Relaxed surfaces of Sc3SnC (Pm-3m)

Miller indices refer to the conventional cell with roughly a = 4.5 Å. A slab's termination, or an adsorbate's site, needn't be the most stable one. Unless it was free, the lattice is the bulk crystal's, which may come from another functional.

A (100) slab with ScSn beyond the crystal's formula (C3Sc10Sn4), relaxed in r2SCAN:
17
Lattice="4.5229 0 0 0 4.5229 0 0 0 28.4688" pbc="T T F"
Sc 2.261 2.261 7.486
Sn 0 0 7.559
Sc 2.261 0 9.699
Sc 0 2.261 9.699
C 2.261 2.261 9.688
Sn 0 0 11.982
Sc 2.261 2.261 11.973
Sc 2.261 0 14.234
Sc 0 2.261 14.234
C 2.261 2.261 14.234
Sn 0 0 16.487
Sc 2.261 2.261 16.496
Sc 2.261 0 18.77
Sc 0 2.261 18.77
C 2.261 2.261 18.781
Sn 0 0 20.909
Sc 2.261 2.261 20.983

A (100) slab with Sc8Sn4 beyond the crystal's formula (C4Sc20Sn8), relaxed in r2SCAN:
32
Lattice="4.5229 0 0 0 9.0459 0 0 0 28.4688" pbc="T T F"
Sc 2.261 6.784 7.27
Sc 2.261 2.261 7.462
Sn 0 4.573 7.531
Sn 0 8.996 7.531
Sc 2.261 0.002 9.642
Sc 2.261 4.521 9.642
Sc 0 2.261 9.665
C 2.261 2.261 9.655
Sc 0 6.784 9.659
Sc 2.261 2.261 11.94
Sn 0 4.552 11.948
Sn 0 9.017 11.948
Sc 2.261 6.784 12.06
Sc 2.261 0 14.234
Sc 0 2.261 14.181
C 2.261 2.261 14.21
Sc 2.261 4.523 14.234
Sc 0 6.784 14.288
C 2.261 6.784 14.259
Sc 2.261 2.261 16.409
Sn 0 0.029 16.521
Sn 0 4.494 16.521
Sc 2.261 6.784 16.528
Sc 0 2.261 18.81
Sc 2.261 4.525 18.826
Sc 0 6.784 18.804
C 2.261 6.784 18.814
Sc 2.261 9.044 18.826
Sn 0 0.05 20.937
Sn 0 4.473 20.937
Sc 2.261 6.784 21.007
Sc 2.261 2.261 21.199
